Relaxed crystal structures

Co5B2P (I4/mcm), relaxed in PBE:
{"group": "I4/mcm", "cell": {"a": 5.276, "c": 10.523}, "sites": [["Co", "4c", 0, 0, 0], ["Co", "16l", 0.1699, 0.6699, 0.1413], ["P", "4a", 0, 0, 0.25], ["B", "8h", 0.3768, 0.8768, 0]]}

Ta3Co3B2P (P-62m), relaxed in r2SCAN:
{"group": "P-62m", "cell": {"a": 5.924, "c": 3.381}, "sites": [["Ta", "3g", 0.5755, 0, 0.5], ["Co", "3f", 0.2525, 0, 0], ["B", "2c", "1/3", "2/3", 0], ["P", "1b", 0, 0, 0.5]]}

Fe2Co2B3P (P21/m), relaxed in r2SCAN:
{"group": "P2_1/m", "cell": {"a": 5.191, "b": 3.004, "c": 9.099, "beta": 101.86}, "sites": [["P", "2e", 0.8213, 0.25, 0.0571], ["Fe", "2e", 0.5341, 0.75, 0.1194], ["Fe", "2e", 0.0778, 0.75, 0.2023], ["B", "2e", 0.3833, 0.25, 0.239], ["B", "2e", 0.4795, 0.75, 0.3388], ["Co", "2e", 0.7787, 0.25, 0.3376], ["Co", "2e", 0.2989, 0.25, 0.4461], ["B", "2e", 0.0154, 0.75, 0.445]]}

Co4B3P (P21/m), relaxed in r2SCAN:
{"group": "P2_1/m", "cell": {"a": 5.187, "b": 3.039, "c": 9.059, "beta": 103.7}, "sites": [["P", "2e", 0.8132, 0.25, 0.0894], ["Co", "2e", 0.4894, 0.75, 0.1158], ["Co", "2e", 0.0678, 0.75, 0.2221], ["B", "2e", 0.3545, 0.25, 0.2316], ["B", "2e", 0.4621, 0.75, 0.3366], ["Co", "2e", 0.754, 0.25, 0.3349], ["Co", "2e", 0.298, 0.25, 0.4464], ["B", "2e", 0.0107, 0.75, 0.4447]]}

Ta2Co5B2P (P4/mbm), relaxed in r2SCAN:
{"group": "P4/mbm", "cell": {"a": 8.586, "c": 2.898}, "sites": [["P", "2a", 0, 0, 0], ["Ta", "4g", 0.1763, 0.6763, 0], ["Co", "2c", 0, 0.5, 0.5], ["Co", "8j", 0.0633, 0.2092, 0.5], ["B", "4g", 0.622, 0.122, 0]]}

Ta3Co3B2P (P-6), relaxed in r2SCAN:
{"group": "P-6", "cell": {"a": 5.93, "c": 3.388}, "sites": [["Ta", "3k", 0.6044, 0.0196, 0.5], ["Co", "3j", 0.2431, 0.0041, 0], ["P", "1c", "1/3", "2/3", 0], ["B", "1e", "2/3", "1/3", 0], ["B", "1b", 0, 0, 0.5]]}

Ta3Co3B2P (P-62m), relaxed in r2SCAN:
{"group": "P-62m", "cell": {"a": 8.437, "c": 3.357}, "sites": [["Ta", "3g", 0.2013, 0, 0.5], ["Ta", "3g", 0.5809, 0, 0.5], ["Co", "6j", 0.4669, 0.1846, 0], ["B", "1a", 0, 0, 0], ["B", "3f", 0.783, 0, 0], ["P", "2d", "1/3", "2/3", 0.5]]}
